Relaxed surfaces of PbO (Pbcm)

Miller indices refer to the conventional cell with roughly a = 6.0 Å, b = 5.5 Å, c = 4.8 Å. A slab's termination, or an adsorbate's site, needn't be the most stable one. Unless it was free, the lattice is the bulk crystal's, which may come from another functional.

A (100) slab (12 O and 12 Pb atoms), relaxed in r2SCAN:
24
Lattice="4.7181 0 0 0 5.6445 0 0 0 29.4484" pbc="T T F"
Pb 3.539 0.094 7.216
Pb 1.18 2.728 7.216
O 1.18 0.545 7.797
O 3.539 2.277 7.797
O 1.18 3.367 9.342
O 3.539 5.099 9.342
Pb 3.539 2.916 9.926
Pb 1.18 5.551 9.926
Pb 3.539 0.092 13.368
Pb 1.18 2.73 13.368
O 1.18 0.547 13.948
O 3.539 2.275 13.948
O 1.18 3.369 15.501
O 3.539 5.097 15.501
Pb 3.539 2.915 16.08
Pb 1.18 5.552 16.08
Pb 3.539 0.094 19.522
Pb 1.18 2.728 19.522
O 1.18 0.545 20.106
O 3.539 2.277 20.106
O 1.18 3.367 21.651
O 3.539 5.1 21.651
Pb 3.539 2.916 22.233
Pb 1.18 5.551 22.233
